Relaxed surfaces of Ag3MnF7 (P4/mnc)

Miller indices refer to the conventional cell with roughly a = 7.4 Å, c = 10.4 Å. A slab's termination, or an adsorbate's site, needn't be the most stable one. Unless it was free, the lattice is the bulk crystal's, which may come from another functional.

A (001) slab (12 Ag, 28 F and 4 Mn atoms, net moment 12 μB), relaxed in r2SCAN+rVV10 with the first 14 atoms held:
44
Lattice="7.5203 0 0 0 7.5203 0 0 0 24.6113" pbc="T T F"
F 4.287 1.167 11.029
F 1.167 3.233 11.029
F 6.353 4.287 11.029
F 3.233 6.353 11.029
F 3.76 3.76 12.117
Ag 2.208 1.552 12.306
Ag 5.968 2.208 12.306
Ag 1.552 5.312 12.306
Ag 5.312 5.968 12.306
F 0 0 12.495
F 4.928 0.527 13.583
F 0.527 2.593 13.583
F 6.994 4.928 13.583
F 2.593 6.994 13.583
Ag 2.566 1.895 7.397
Ag 4.954 5.625 7.397
F 3.76 3.76 7.617
F 4.443 1.045 8.431
F 1.122 3.233 8.428
F 6.398 4.287 8.428
F 3.078 6.475 8.431
Mn 3.76 0 9.732
F 2.176 0.892 9.733
Mn 0 3.76 9.716
F 5.345 6.628 9.733
F 6.738 2.124 9.785
F 0.782 5.396 9.785
Ag 3.76 3.76 9.862
Ag 0 0 10.191
Ag 3.76 3.76 14.42
Ag 0 0 14.75
F 2.978 1.636 14.826
F 4.542 5.884 14.826
Mn 3.76 0 14.896
F 5.936 2.868 14.878
Mn 0 3.76 14.879
F 1.585 4.652 14.878
F 4.883 0.527 16.184
F 0.683 2.715 16.18
F 6.838 4.805 16.18
F 2.638 6.994 16.184
F 0 0 16.994
Ag 6.326 1.865 17.214
Ag 1.194 5.655 17.214

A (001) slab with CO added as an adsorbate (12 Ag, 1 C, 28 F, 4 Mn and 1 O atoms, net moment 12 μB), relaxed in r2SCAN+rVV10 with the first 29 atoms held:
46
Lattice="7.5203 0 0 0 7.5203 0 0 0 24.6113" pbc="T T F"
Ag 2.566 1.895 6.147
Ag 4.954 5.625 6.147
F 3.76 3.76 6.367
F 4.443 1.045 7.181
F 1.122 3.233 7.178
F 6.398 4.287 7.178
F 3.078 6.475 7.181
Mn 3.76 0 8.482
F 2.176 0.892 8.483
F 6.738 2.124 8.535
Mn 0 3.76 8.466
F 0.782 5.396 8.535
F 5.345 6.628 8.483
Ag 3.76 3.76 8.612
Ag 0 0 8.941
F 4.287 1.167 9.779
F 1.167 3.233 9.779
F 6.353 4.287 9.779
F 3.233 6.353 9.779
F 3.76 3.76 10.867
Ag 2.208 1.552 11.056
Ag 5.968 2.208 11.056
Ag 1.552 5.312 11.056
Ag 5.312 5.968 11.056
F 0 0 11.245
F 4.928 0.527 12.333
F 0.527 2.593 12.333
F 6.994 4.928 12.333
F 2.593 6.994 12.333
Ag 4.139 3.942 13.091
F 3.021 1.84 13.323
F 1.807 4.57 13.399
Ag 0.238 7.184 13.44
Mn 3.678 0.187 13.651
Mn 0.182 3.819 13.652
F 6.1 3.01 13.926
F 4.414 6.081 13.924
F 7.316 5.152 14.817
F 2.295 7.404 14.783
F 4.695 0.853 14.966
F 0.839 2.783 14.955
Ag 6.841 1.104 15.602
O 3.809 3.508 16.282
C 3.016 4.3 16.417
Ag 1.657 5.718 16.423
F 0.295 7.21 16.89

A (001) slab (12 Ag, 28 F and 4 Mn atoms, net moment 12 μB), relaxed in r2SCAN+rVV10 with the first 29 atoms held:
44
Lattice="7.5203 0 0 0 7.5203 0 0 0 24.6113" pbc="T T F"
Ag 2.566 1.895 6.147
Ag 4.954 5.625 6.147
F 3.76 3.76 6.367
F 4.443 1.045 7.181
F 1.122 3.233 7.178
F 6.398 4.287 7.178
F 3.078 6.475 7.181
Mn 3.76 0 8.482
F 2.176 0.892 8.483
F 6.738 2.124 8.535
Mn 0 3.76 8.466
F 0.782 5.396 8.535
F 5.345 6.628 8.483
Ag 3.76 3.76 8.612
Ag 0 0 8.941
F 4.287 1.167 9.779
F 1.167 3.233 9.779
F 6.353 4.287 9.779
F 3.233 6.353 9.779
F 3.76 3.76 10.867
Ag 2.208 1.552 11.056
Ag 5.968 2.208 11.056
Ag 1.552 5.312 11.056
Ag 5.312 5.968 11.056
F 0 0 11.245
F 4.928 0.527 12.333
F 0.527 2.593 12.333
F 6.994 4.928 12.333
F 2.593 6.994 12.333
Ag 3.586 4.185 13.089
F 2.968 1.864 13.302
F 5.668 2.997 13.298
Ag 0.157 0.155 13.491
Mn 3.678 0.235 13.638
Mn 7.301 3.652 13.642
F 1.406 4.455 13.999
F 4.417 6.147 13.962
F 0.098 2.307 14.795
F 2.358 7.459 14.827
F 4.724 0.988 14.911
F 6.609 4.688 14.921
Ag 0.907 5.909 15.788
Ag 6.402 0.42 16.055
F 0.316 7.246 17.362

A (001) slab (12 Ag, 28 F and 4 Mn atoms, net moment 12 μB), relaxed in HSE06+D4 with the first 29 atoms held:
44
Lattice="7.5203 0 0 0 7.5203 0 0 0 24.6113" pbc="T T F"
Ag 2.566 1.895 6.147
Ag 4.954 5.625 6.147
F 3.76 3.76 6.367
F 4.443 1.045 7.181
F 1.122 3.233 7.178
F 6.398 4.287 7.178
F 3.078 6.475 7.181
Mn 3.76 0 8.482
F 2.176 0.892 8.483
F 6.738 2.124 8.535
Mn 0 3.76 8.466
F 0.782 5.396 8.535
F 5.345 6.628 8.483
Ag 3.76 3.76 8.612
Ag 0 0 8.941
F 4.287 1.167 9.779
F 1.167 3.233 9.779
F 6.353 4.287 9.779
F 3.233 6.353 9.779
F 3.76 3.76 10.867
Ag 2.208 1.552 11.056
Ag 5.968 2.208 11.056
Ag 1.552 5.312 11.056
Ag 5.312 5.968 11.056
F 0 0 11.245
F 4.928 0.527 12.333
F 0.527 2.593 12.333
F 6.994 4.928 12.333
F 2.593 6.994 12.333
Ag 3.689 4.028 13.14
F 2.945 1.759 13.406
F 5.774 2.978 13.422
Ag 0.211 0.243 13.501
Mn 3.696 0.154 13.635
Mn 7.384 3.695 13.653
F 1.5 4.469 13.888
F 4.478 6.089 13.883
F 0.25 2.411 14.829
F 2.41 7.275 14.824
F 4.749 0.844 14.927
F 6.784 4.788 14.912
Ag 6.315 0.019 16.122
Ag 1.446 5.439 16.102
F 0.24 6.744 17.352

A (001) slab with CO added as an adsorbate (12 Ag, 1 C, 28 F, 4 Mn and 1 O atoms, net moment 12 μB), relaxed in HSE06+D4 with the first 29 atoms held:
46
Lattice="7.5203 0 0 0 7.5203 0 0 0 24.6113" pbc="T T F"
Ag 2.566 1.895 6.147
Ag 4.954 5.625 6.147
F 3.76 3.76 6.367
F 4.443 1.045 7.181
F 1.122 3.233 7.178
F 6.398 4.287 7.178
F 3.078 6.475 7.181
Mn 3.76 0 8.482
F 2.176 0.892 8.483
F 6.738 2.124 8.535
Mn 0 3.76 8.466
F 0.782 5.396 8.535
F 5.345 6.628 8.483
Ag 3.76 3.76 8.612
Ag 0 0 8.941
F 4.287 1.167 9.779
F 1.167 3.233 9.779
F 6.353 4.287 9.779
F 3.233 6.353 9.779
F 3.76 3.76 10.867
Ag 2.208 1.552 11.056
Ag 5.968 2.208 11.056
Ag 1.552 5.312 11.056
Ag 5.312 5.968 11.056
F 0 0 11.245
F 4.928 0.527 12.333
F 0.527 2.593 12.333
F 6.994 4.928 12.333
F 2.593 6.994 12.333
Ag 4.048 3.861 13.137
F 2.985 1.753 13.404
F 1.759 4.567 13.435
Ag 0.224 7.23 13.46
Mn 3.695 0.128 13.648
Mn 0.149 3.814 13.647
F 6.083 3.008 13.896
F 4.465 6.046 13.851
F 7.277 5.111 14.826
F 2.373 7.271 14.805
F 0.792 2.771 14.946
F 4.726 0.771 14.954
Ag 6.818 1.128 15.789
O 3.659 3.369 16.529
C 2.89 4.18 16.601
Ag 1.582 5.692 16.626
F 0.304 7.255 17.094
